Relaxed structures from a DFT study of the aqueous equilibrium [Si(OH)4] + C6H6O ⇌ [Si(C6H5O)(OH)3] + H2O; ligand, in any protonation state: phenolate

They can include metastable forms and fragments. Learned potentials proposed many of the starting structures.

A dissolved species (6 C, 8 H, 4 O and 1 Si atoms, singlet), relaxed in B3LYP-D4 in a continuum of water:
19
pbc="F F F"
Si 2.107 1.047 0.284
O 1.187 -0.311 0.33
C -0.14 -0.535 0.07
C -1.023 0.499 -0.269
C -2.366 0.2 -0.521
C -2.832 -1.116 -0.437
C -1.94 -2.141 -0.096
C -0.597 -1.856 0.157
H -0.671 1.53 -0.337
H -3.052 1.009 -0.785
H -3.882 -1.343 -0.634
H -2.291 -3.174 -0.027
H 0.109 -2.645 0.424
O 1.576 2.212 1.294
O 2.062 1.798 -1.162
O 3.57 0.442 0.677
H 1.52 2.022 2.243
H 2.34 1.314 -1.954
H 4.323 1.049 0.741

A dissolved species (6 C, 8 H, 4 O and 1 Si atoms, singlet), relaxed in B3LYP-D4 in a continuum of water:
19
pbc="F F F"
Si 1.747 -1.351 0.866
O 0.29 -0.626 1.066
C -0.476 0.16 0.243
C 0.028 0.715 -0.941
C -0.803 1.516 -1.731
C -2.125 1.766 -1.35
C -2.617 1.206 -0.165
C -1.798 0.404 0.633
H 1.06 0.529 -1.243
H -0.406 1.948 -2.653
H -2.768 2.394 -1.971
H -3.649 1.393 0.144
H -2.17 -0.04 1.559
O 2.031 -2.207 2.223
O 2.986 -0.309 0.677
O 1.626 -2.236 -0.496
H 1.35 -2.808 2.563
H 3.282 0.227 1.429
H 2.41 -2.68 -0.854

A dissolved species (6 C, 8 H, 4 O and 1 Si atoms, singlet), relaxed in B3LYP-D4 in a continuum of water:
19
pbc="F F F"
Si 1.408 -0.027 1.853
O 0.983 -0.797 0.47
C 0.009 -0.425 -0.436
C -1.272 -0.974 -0.331
C -2.248 -0.618 -1.266
C -1.947 0.28 -2.298
C -0.66 0.821 -2.392
C 0.325 0.471 -1.463
H -1.492 -1.673 0.478
H -3.251 -1.045 -1.187
H -2.713 0.555 -3.026
H -0.416 1.52 -3.196
H 1.334 0.882 -1.527
O 2.07 1.443 1.613
O 2.524 -0.958 2.59
O 0.025 0.191 2.687
H 2.95 1.514 1.214
H 2.347 -1.9 2.732
H 0.027 0.743 3.484

A dissolved species (6 C, 8 H, 4 O and 1 Si atoms, singlet), relaxed in B3LYP-D4 in a continuum of water:
19
pbc="F F F"
Si -1.216 1.009 -1.719
O -1.021 -0.273 -0.72
C -0.085 -0.563 0.24
C -0.17 -1.815 0.861
C 0.755 -2.16 1.849
C 1.765 -1.264 2.221
C 1.84 -0.016 1.595
C 0.92 0.343 0.605
H -0.962 -2.504 0.561
H 0.684 -3.138 2.331
H 2.486 -1.537 2.995
H 2.623 0.693 1.877
H 0.988 1.32 0.124
O 0.135 1.144 -2.619
O -1.408 2.433 -0.942
O -2.546 0.565 -2.553
H 0.351 1.986 -3.046
H -2.227 2.602 -0.452
H -2.915 1.175 -3.21

A dissolved species with 12 outer waters (6 C, 32 H, 16 O and 1 Si atoms, singlet), relaxed in B3LYP-D4 in a continuum of water:
55
pbc="F F F"
Si 0.619 -1.444 -0.407
O -0.286 -2.785 -0.698
C -1.547 -3.077 -0.228
C -2.654 -2.338 -0.658
C -3.923 -2.655 -0.164
C -4.089 -3.703 0.748
C -2.974 -4.44 1.164
C -1.7 -4.131 0.678
H -2.517 -1.523 -1.371
H -4.788 -2.076 -0.497
H -5.083 -3.946 1.132
H -3.094 -5.262 1.874
H -0.82 -4.693 0.997
O -0.115 -0.518 0.733
O 0.713 -0.582 -1.781
O 2.053 -2.017 0.107
H -0.28 -0.951 1.626
H 1.173 0.309 -1.764
H 2.834 -1.381 0.223
O -0.485 -1.827 3
H -1.247 -2.41 2.85
H 0.303 -2.426 2.965
O -0.221 3.076 -3.067
H -0.143 3.233 -4.02
H -0.814 2.28 -2.965
O 3.271 1.439 2.339
H 3.867 2.2 2.408
H 2.451 1.789 1.913
O -1.667 0.849 -2.571
H -0.915 0.236 -2.438
H -1.986 1.011 -1.649
O 0.993 2.042 0.962
H 0.247 2.686 1.014
H 0.564 1.158 0.969
O 1.79 1.839 -1.645
H 1.176 2.37 -2.205
H 1.541 2.036 -0.706
O -0.992 5.113 -1.421
H -0.755 4.414 -2.081
H -1.831 5.483 -1.734
O 1.765 -3.332 2.567
H 2.51 -3.114 3.147
H 1.983 -2.913 1.703
O -2.32 1.163 0.094
H -1.612 0.545 0.373
H -2.002 2.046 0.385
O -1.231 3.637 0.836
H -1.184 4.238 0.046
H -1.568 4.176 1.568
O 4.375 1.025 -1.883
H 4.993 1.769 -1.814
H 3.475 1.432 -1.873
O 4.073 -0.414 0.454
H 4.243 0.103 -0.371
H 3.829 0.26 1.134
